Relaxed structures: amorphous Si46Al30Y24 oxide

A learned potential made each cell by melting and quenching, and DFT then relaxed it at 0 K.

A cell of the glass, with its volume free (Al11O64Si17Y9), relaxed in r2SCAN+rVV10:
101
Lattice="10.9439 0 0 0 10.9439 0 0 0 10.9439" pbc="T T T"
Y 2.64 8.213 0.023
Si 3.183 1.384 0.109
Si 7.326 0.393 0.197
Si 6.931 4.426 0.295
Al 5.985 7.283 0.343
O 5.72 5.543 0.436
O 8.393 4.836 0.722
O 0.23 5.242 0.76
O 2.829 5.9 0.948
O 9.606 7.338 0.861
O 6.295 10.202 0.972
O 8.278 1.188 1.143
O 0.118 10.661 1.135
O 6.354 3.397 1.468
O 3.34 1.848 1.637
Y 4.076 3.999 1.563
Al 9.579 5.744 1.568
Si 1.5 5.465 1.789
O 5.863 7.837 2.052
O 2.186 9.049 2.1
Si 6.312 9.345 2.392
Si 0.857 9.951 2.44
Y 9.836 1.594 2.542
O 1.805 4.038 2.548
O 1.28 6.608 2.896
O 7.845 9.479 2.894
Si 6.589 3.108 3.081
O 10.552 9.035 3.061
O 1.201 0.296 3.336
O 9.676 5.454 3.272
O 5.122 2.533 3.369
O 4.076 5.357 3.423
O 5.231 9.989 3.425
O 8.032 2.552 3.478
Y 3.411 0.997 3.626
Y 3.179 7.501 3.686
Si 9.172 9.613 3.789
O 6.616 4.609 3.855
O 9.483 0.187 4.209
O 10.695 2.798 4.175
Al 1.315 3.616 4.223
Si 5.184 5.006 4.54
Y 10.67 6.93 4.539
O 2.309 2.37 4.936
O 9.091 8.598 5.038
Y 8.937 3.965 5.13
O 1.531 8.123 5.058
O 1.348 5.102 5.247
Al 5.129 10.033 5.211
O 5.292 6.41 5.39
O 3.775 8.905 5.438
O 4.497 0.649 5.497
O 4.799 3.874 5.676
Y 0.044 0.972 5.891
O 1.887 10.692 5.971
O 9.34 5.87 6.05
Si 2.268 9.126 6.14
O 6.476 9.505 6.088
O 7.343 3.442 6.476
Al 9.052 8.962 6.743
Y 3.235 1.723 6.84
Si 1.876 5.22 6.798
O 10.464 3.015 6.853
O 3.214 6.114 6.92
Si 5.87 3.695 6.953
Si 4.831 6.349 6.982
O 10.463 7.998 7.274
O 9.558 10.566 7.251
O 2.128 3.735 7.418
Al 9.945 6.337 7.568
Si 6.293 8.943 7.608
O 5.59 5.124 7.724
O 0.654 5.731 7.724
O 5.245 7.692 7.698
O 2.078 8.671 7.658
O 5.183 2.501 7.847
O 1.255 1.486 7.859
O 7.823 8.442 7.857
Si 0.665 2.998 8.026
O 5.601 10.045 8.549
Al 0.666 8.434 8.712
Al 9.278 10.415 9.011
O 9.609 6.231 9.338
O 0.392 3.781 9.404
Al 5.531 2.485 9.567
O 9.881 8.789 9.584
O 10.3 0.648 9.729
Al 0.333 5.49 9.824
O 1.185 7.073 9.816
O 6.759 3.648 9.86
O 1.296 9.713 9.929
O 7.89 10.426 9.981
Al 5.218 10.1 10.244
O 3.929 2.659 10.307
Si 9.043 7.551 10.311
O 6.028 1.035 10.381
O 7.446 7.564 10.409
Si 0.608 0.12 10.53
O 4.758 8.36 10.606
O 1.609 1.373 10.717
O 3.697 10.824 10.735

A cell of the glass, with its volume free (Al11O64Si17Y9), relaxed in r2SCAN+rVV10:
101
Lattice="10.9613 0 0 0 10.9613 0 0 0 10.9613" pbc="T T T"
O 3.063 0.021 0.088
O 0.582 9.833 0.238
O 3.125 3.109 0.543
O 9.587 5.938 0.524
O 1.03 7.027 0.587
Al 1.394 0.301 0.828
O 8.517 0.347 0.909
Si 8.169 1.945 1.184
Al 3.379 6.975 1.164
O 5.101 7.241 1.213
O 8.806 8.705 1.173
Si 6.345 6.194 1.329
O 6.1 10.196 1.488
O 0.808 4.144 1.6
O 6.02 4.66 1.562
Si 2.413 3.946 1.689
Al 8.906 7.076 1.723
Al 7.813 9.963 1.815
O 9.476 2.672 1.855
O 2.984 5.445 1.857
O 6.86 2.055 2.233
O 2.826 8.03 2.437
O 1.031 0.387 2.548
O 7.396 6.608 2.521
Al 6.391 3.666 2.926
Y 1.044 6.381 2.955
O 10.004 6.873 3.027
O 2.614 3.099 3.081
Y 0.229 2.413 3.242
Y 5.793 0.294 3.423
O 7.852 10.225 3.548
Si 3.535 8.522 3.838
O 5.02 9.187 3.877
O 3.896 0.825 4
O 5.007 3.827 3.959
O 7.811 3.861 4.03
O 9.51 1.648 4.243
O 10.36 9.619 4.22
Al 0.921 10.476 4.184
O 0.015 4.533 4.29
Si 3.491 3.659 4.398
O 2.301 9.366 4.477
Y 8.873 5.95 4.657
Si 8.845 9.583 4.72
O 2.555 4.942 4.757
Si 8.395 2.563 4.867
O 3.774 7.274 4.858
O 1.428 1.028 5.018
O 8.12 8.142 5.018
Si 3.026 1.125 5.307
O 7.098 1.549 5.278
O 0.894 6.699 5.298
Si 1.039 5.074 5.445
Y 5.881 7.735 5.529
O 3.324 2.687 5.681
O 8.651 10.5 6.091
O 6.918 5.904 6.205
O 8.988 3.129 6.266
O 3.6 0.219 6.547
Y 2.167 8.065 6.481
O 0.876 9.866 6.535
Si 7.49 0.547 6.555
O 9.46 5.856 6.685
O 6.183 10.553 6.729
O 0.941 4.361 6.841
O 4.407 8.697 6.953
Si 4.681 10.244 7.282
Si 8.043 5.695 7.399
O 7.869 1.465 7.847
Si 8.719 2.901 7.854
Si 0.99 10.38 8.023
O 2.441 6.389 8.121
O 7.942 4.28 8.267
Al 1.371 4.954 8.373
O 7.84 6.938 8.432
O 1.911 0.788 8.466
O 10.607 0.054 8.718
O 10.105 2.762 8.718
O 1.779 9.143 8.75
O 4.586 10.526 8.882
Al 0.534 1.744 9.147
O 1.861 3.439 9.202
O 5.316 7.418 9.23
O 4.196 2.281 9.343
Al 3.758 6.631 9.262
Al 3.413 0.749 9.475
O 0.152 5.346 9.574
Si 6.902 7.46 9.606
O 10.551 7.947 9.761
Si 3.36 3.499 9.935
O 3.894 5.02 9.896
O 7.175 9.025 9.948
Y 9.453 9.869 10.295
Al 1.378 8.518 10.38
O 3.133 7.81 10.548
Si 10.752 6.56 10.558
O 8.113 2.723 10.75
Y 4.994 9.394 10.828
O 0.563 1.657 10.902
O 7.149 6.501 10.902
Y 10.081 3.655 10.954

A cell of the glass, with its volume free (Al11O64Si17Y9), relaxed in r2SCAN+rVV10:
101
Lattice="11.0253 0 0 0 11.0253 0 0 0 11.0253" pbc="T T T"
O 7.759 4.165 0.073
Si 3.399 6.604 0.053
O 0.189 6.399 0.44
O 6.917 8.584 0.426
O 0.475 9.476 0.388
O 8.578 10.459 0.542
O 4.469 10.085 0.798
Si 1.654 1.882 1.143
O 9.39 2.397 1.084
O 6.768 6.154 1.076
O 2.574 0.604 1.22
O 5.354 3.794 1.286
Si 6.751 4.51 1.298
O 2.681 3.142 1.523
Y 2.383 9.533 1.524
O 3.351 6.216 1.606
Si 7.696 9.451 1.578
Al 0.236 6.372 2.22
Si 5.02 10.741 2.181
Al 2.674 4.745 2.273
O 0.581 1.941 2.369
Al 4.377 2.894 2.403
O 9.559 5.883 2.449
Si 10.004 2.198 2.52
O 0.878 7.964 2.514
O 8.511 8.496 2.55
O 6.62 10.337 2.476
O 4.962 1.286 2.659
O 7.466 4.297 2.748
O 1.332 5.375 3.134
O 4.027 9.86 3.189
O 9.323 0.966 3.298
Si 8.872 4.762 3.424
O 9.871 3.502 3.502
O 3.833 4.224 3.518
O 0.68 10.116 3.863
Si 0.887 8.523 4.05
Al 10.312 11.019 4.416
O 2.429 8.212 4.512
Y 8.718 7.989 4.713
Y 7.306 0.621 4.792
Y 3.073 6.086 4.817
O 8.884 10.06 4.795
O 8.549 5.326 4.934
O 10.809 7.722 4.889
Al 3.919 9.345 4.864
O 4.782 7.832 5.39
O 5.269 10.745 5.381
O 10.822 1.088 5.671
O 8.019 2.468 5.775
O 3.425 1.644 5.895
O 1.833 4.593 5.899
Y 1.506 2.376 6.152
Al 8.37 4.095 6.256
O 3.074 10.097 6.284
Si 4.185 0.352 6.484
O 6.963 8.569 6.629
O 7.879 0.078 6.873
Si 5.491 7.845 6.878
O 2.68 6.705 7.036
O 9.966 3.803 7.101
O 5.76 6.281 7.228
O 9.308 8.83 7.278
Y 9.483 1.482 7.426
Si 2.179 5.213 7.377
Si 7.892 9.631 7.523
O 7.567 4.582 7.726
O 3.333 4.193 7.893
O 4.709 0.447 7.977
O 0.723 1.803 8.118
O 4.727 8.54 8.075
Y 2.646 8.901 8.11
Si 10.39 4.711 8.388
O 0.936 5.008 8.374
Si 6.469 5.476 8.443
Al 10.1 7.855 8.434
O 9.668 6.167 8.475
O 0.76 8.011 8.789
O 7.629 9.882 9.085
O 5.451 4.612 9.337
O 2.167 10.821 9.304
Si 0.903 0.816 9.4
Si 3.902 4.097 9.424
O 10.507 10.981 9.372
O 8.452 1.648 9.461
O 7.117 6.595 9.568
O 9.946 4.075 9.817
O 3.685 2.674 10.036
Al 7.556 0.267 10.144
Y 4.288 0.642 10.092
O 3.07 5.293 10.207
O 9.696 8.182 10.166
Al 8.855 2.893 10.576
O 4.806 7.218 10.619
Al 0.657 7.891 10.587
O 0.908 1.816 10.724
Al 10.002 9.895 10.667
O 2.44 7.89 10.798
O 6.201 0.88 10.908
Y 9.134 6.021 10.863
Si 6.343 7.204 10.921

A cell of the glass, with its volume free (Al11O64Si17Y9), relaxed in r2SCAN+rVV10:
101
Lattice="11.1585 0 0 0 11.1585 0 0 0 11.1585" pbc="T T T"
Si 7.163 3.797 0.139
O 9.016 0.081 0.235
O 1.524 2.299 0.293
Y 6.902 0.161 0.728
O 6.903 2.369 0.879
O 2.604 7.762 1.084
Y 11.094 8.116 1.246
O 7.598 4.789 1.29
O 10.209 2.142 1.74
Al 9.707 0.456 1.828
Al 0.638 2.736 1.761
O 6.474 9.582 1.905
O 3.786 2.691 2.031
O 1.199 4.365 2.228
O 10.42 10.043 2.182
O 5.114 0.493 2.417
O 10.376 6.871 2.722
Si 2.75 8.332 2.682
O 3.92 9.414 2.779
O 8.27 0.748 2.889
Y 7.923 3.362 2.888
O 1.258 8.879 2.863
Si 5.401 10.073 2.948
Si 4.579 1.833 3.129
O 1.543 2.145 3.21
Si 1.949 3.739 3.519
O 5.797 2.793 3.654
O 9.371 4.711 3.95
O 3.005 7.32 3.941
Al 11.143 9.895 3.864
O 3.311 4.512 4.01
O 6.393 5.237 3.983
Si 9.662 6.304 4.02
O 10.504 0.462 4.228
O 5.69 7.75 4.335
Si 8.915 0.823 4.427
Al 5.038 4.248 4.364
O 8.285 7.057 4.428
O 5.779 10.381 4.467
O 3.771 1.651 4.553
O 8.756 2.381 4.82
Si 6.764 6.638 4.759
O 1.453 10.358 4.936
O 1.081 3.881 4.958
O 10.267 8.962 5.02
Al 4.235 7.882 5.226
Y 1.406 1.343 5.275
Y 1.83 5.974 5.416
O 10.666 6.307 5.419
O 8.148 11.036 5.477
Si 6.562 10.748 5.829
Y 10.063 3.757 5.869
O 3.63 9.322 5.965
Al 4.652 2.013 6.088
O 4.988 3.801 6.117
Si 2.072 9.531 6.19
O 6.541 6.337 6.332
Al 10.698 7.924 6.275
O 5.932 0.954 6.417
O 3.723 6.645 6.397
O 1.322 8.102 6.428
O 11.049 1.894 6.66
O 6.559 9.499 6.826
O 3.224 1.583 7.046
Al 5.802 5.046 7.191
O 1.83 10.591 7.457
O 1.712 5.411 7.627
O 8.659 2.247 7.9
O 10.103 7.936 7.901
Al 10.109 1.34 8.036
O 7.085 4.273 7.963
Al 3.114 6.411 8.034
Si 2.991 0.38 8.101
O 9.84 4.487 8.06
Y 7.95 9.224 8.323
Si 8.438 3.706 8.541
O 4.661 5.542 8.533
O 4.258 10.64 8.487
O 9.665 10.885 8.606
O 0.012 2.149 9.32
Y 0.578 4.6 9.255
O 8.215 7.333 9.417
O 2.488 1.144 9.47
O 2.731 7.327 9.484
Si 9.808 7.412 9.453
O 6.592 10.092 9.832
Si 5.001 10.343 9.899
Si 4.498 5.133 10.132
O 10.816 6.328 10.129
O 8.312 3.686 10.155
O 3.09 4.324 10.193
Si 1.044 1.317 10.25
Al 10.098 10.502 10.258
O 10.152 8.758 10.427
O 5.623 4.045 10.6
O 4.239 9.127 10.665
O 0.532 11.046 10.71
O 4.892 0.531 10.799
Si 3.534 7.699 10.848
Y 3.871 2.405 11.133
O 4.586 6.462 11.052

A cell of the glass, with its volume free (Al11O64Si17Y9), relaxed in r2SCAN+rVV10:
101
Lattice="10.9737 0 0 0 10.9737 0 0 0 10.9737" pbc="T T T"
O 2.508 1.355 0.149
Al 4.684 1.319 0.323
O 4.455 5.504 0.447
Si 8.043 0.886 0.577
Si 1.653 2.646 0.595
O 6.876 4.387 0.606
O 2.501 7.436 0.697
O 6.428 0.817 0.781
O 0.082 2.247 0.779
Si 5.324 4.126 0.799
O 5.641 9.198 0.842
O 0.002 8.818 0.962
O 8.457 10.377 1.212
O 2.458 9.867 1.284
O 8.54 2.122 1.449
O 9.662 4.471 1.461
Si 1.501 8.49 1.495
Al 3.746 6.577 1.622
Si 9.94 2.914 1.736
Al 8.016 4.863 1.815
O 2.15 3.343 1.931
Al 6.719 10.129 1.879
O 4.214 0.927 2.059
O 7.669 6.538 2.14
Si 2.889 0.022 2.42
O 4.935 3.763 2.374
O 4.962 7.386 2.619
O 1.593 0.76 2.934
Y 9.595 8.687 2.882
Al 3.239 4.05 2.996
O 3.015 5.766 2.985
Si 6.558 7.332 3.037
O 7.262 8.797 2.994
O 1.391 8.198 3.066
O 6.781 0.249 3.326
O 10.142 2.638 3.326
O 7.699 4.025 3.407
O 3.502 10.008 3.603
Y 5.589 2.043 3.825
O 9.425 10.662 4.005
Y 3.092 7.565 4.307
Si 7.927 0.118 4.52
O 3.506 3.246 4.537
O 6.515 6.62 4.495
Y 0.263 0.989 4.555
Al 8.98 3.181 4.635
Al 7.041 5.014 4.724
O 9.96 7.672 4.681
O 7.909 1.705 4.995
Si 3.498 10.523 5.173
O 4.551 0.765 5.411
O 5.771 3.962 5.435
O 7.385 9.994 5.577
O 1.97 10.889 5.583
O 10.464 2.905 5.667
O 1.403 6.941 5.676
O 8.295 4.432 5.8
O 3.931 9.07 5.804
Si 4.149 3.999 5.852
O 3.566 5.512 5.866
Si 10.886 7.643 5.985
O 0.238 9.064 6.627
O 0.083 0.869 6.949
Al 2.397 6.262 6.935
O 10.361 6.584 7.135
Si 10.593 2.392 7.193
O 4.113 3.216 7.24
Si 7.223 9.64 7.167
Al 1.097 10.411 7.334
Y 7.156 3.876 7.539
O 7.324 8.008 7.454
O 5.674 10.027 7.522
Al 4.116 9.079 7.622
O 3.292 7.514 7.729
Y 4.647 1.159 7.817
O 8.455 10.525 7.783
O 9.138 2.526 7.91
O 2.921 10.413 7.862
O 0.787 3.163 7.999
O 5.835 5.738 8.015
O 6.653 1.875 8.147
O 2.19 5.357 8.418
Al 8.188 1.13 8.469
O 8.266 5.736 8.526
Si 7.003 6.796 8.482
Si 9.828 6.344 8.638
Si 1.08 4.342 9.059
O 0.612 10.263 9.116
O 10.689 5.161 9.321
Y 4.14 6.39 9.376
O 9.666 7.645 9.504
O 4.476 8.722 9.501
O 4.491 0.412 9.837
O 7.27 9.622 9.779
O 6.373 7.245 9.934
Y 9.633 9.66 10.022
O 8.739 0.937 10.105
Y 2.565 10.385 10.066
Si 5.969 8.887 10.276
O 1.734 3.786 10.396
O 4.793 2.985 10.805

A cell of the glass, with its volume free (Al11O64Si17Y9), relaxed in r2SCAN+rVV10:
101
Lattice="11.0417 0 0 0 11.0417 0 0 0 11.0417" pbc="T T T"
O 2.201 4.867 0.183
Si 9.081 9.126 0.28
O 3.827 0.443 0.54
O 5.917 5.531 0.668
O 6.709 1.148 0.95
Si 0.625 8.473 1.039
O 7.773 9.347 1.133
O 0.133 3.189 1.169
O 3.558 2.856 1.296
O 10.076 8.278 1.255
Y 3.381 9.073 1.272
O 1.706 7.38 1.537
O 1.165 9.916 1.634
Al 5.173 0.534 1.716
Al 2.992 4.453 1.723
O 9.447 0.785 1.866
O 8.111 3.04 1.904
O 5.301 9.864 1.895
Si 7.989 1.389 2.059
Si 5.754 5.816 2.273
Al 6.672 8.912 2.403
O 5.982 7.362 2.51
O 4.2 5.395 2.611
Si 0.177 3.844 2.672
O 1.541 4.742 2.782
O 9.801 4.73 2.751
Y 0.065 0.292 3
O 7.006 5.063 3.017
Si 8.304 4.116 3.162
O 4.579 0.892 3.289
O 3.358 8.534 3.331
O 7.419 0.898 3.464
Y 2.02 6.883 3.67
O 0.239 2.654 3.784
O 0.232 8.034 3.937
O 6.769 9.414 4.098
O 9.478 9.982 4.169
Si 4.302 1.758 4.627
O 2.856 2.395 4.614
O 8.422 3.389 4.552
Y 4.603 9.703 4.619
Al 7.862 10.674 4.591
Si 10.163 8.647 4.878
O 5.406 2.903 4.958
O 0.764 0.647 5.134
Al 1.303 2.534 5.336
O 9.135 7.546 5.501
O 1.4 4.536 5.647
O 4.486 0.593 5.743
O 2.338 9.652 5.726
O 2.642 6.908 5.877
O 4.062 4.854 6.088
Al 8.153 3.772 6.205
O 10.846 9.351 6.211
Si 1.033 10.481 6.168
O 7.656 0.054 6.279
Si 5.289 3.838 6.291
Si 2.59 5.361 6.435
O 6.675 4.6 6.491
O 9.324 5.046 6.572
Al 3 8.398 6.823
O 4.619 9.063 6.776
Si 9.243 6.656 6.867
O 1.164 2.438 7.175
O 8.564 2.406 7.225
Si 8.117 0.89 7.577
O 5.026 2.977 7.647
Y 0.144 4.376 7.636
O 10.606 6.895 7.711
O 0.958 10.84 7.73
Y 4.899 0.054 7.756
O 7.981 7.041 7.808
O 2.14 5.308 7.998
O 2.124 8.188 8.277
O 9.33 0.125 8.39
Al 1.632 1.291 8.555
Y 0.041 8.927 8.56
O 3.207 0.53 8.726
O 6.861 0.831 8.689
Al 5.443 3.743 9.173
O 4.738 5.338 9.428
Si 7.974 7.107 9.429
O 0.23 1.376 9.721
O 10.923 4.185 9.737
O 7.088 3.533 9.797
Y 2.287 6.6 9.835
O 8.865 8.436 9.837
Si 9.847 0.703 9.857
O 6.445 7.403 9.871
O 2.345 2.445 10.067
Al 6.892 1.807 10.224
O 5.03 2.288 10.204
O 8.627 5.902 10.212
O 8.726 1.723 10.423
Si 5.314 6.431 10.491
O 0.891 8.332 10.476
O 9.959 10.385 10.747
Al 1.12 3.527 10.77
Y 9.022 3.985 10.877
O 4.071 7.406 10.905
Si 3.615 1.955 10.972
